Relaxed structures from a DFT study of the gas-phase addition VOCl3 + SiH4 → VH(SiH3O)Cl3

They can include metastable forms and fragments. Learned potentials proposed many of the starting structures.

A free molecule (3 Cl, 4 H, 1 O, 1 Si and 1 V atoms, singlet), relaxed in ωB97X-D3(BJ):
10
pbc="F F F"
V -0.259 -0.44 -1.218
Cl -2.07 -0.055 -2.359
Cl 0.84 -2.042 -0.194
Cl 1.207 -0.04 -2.728
H -1.16 -1.689 -1.137
O -0.434 0.603 0.109
Si 0.324 0.858 1.588
H -0.032 -0.265 2.481
H -0.199 2.143 2.102
H 1.783 0.927 1.355
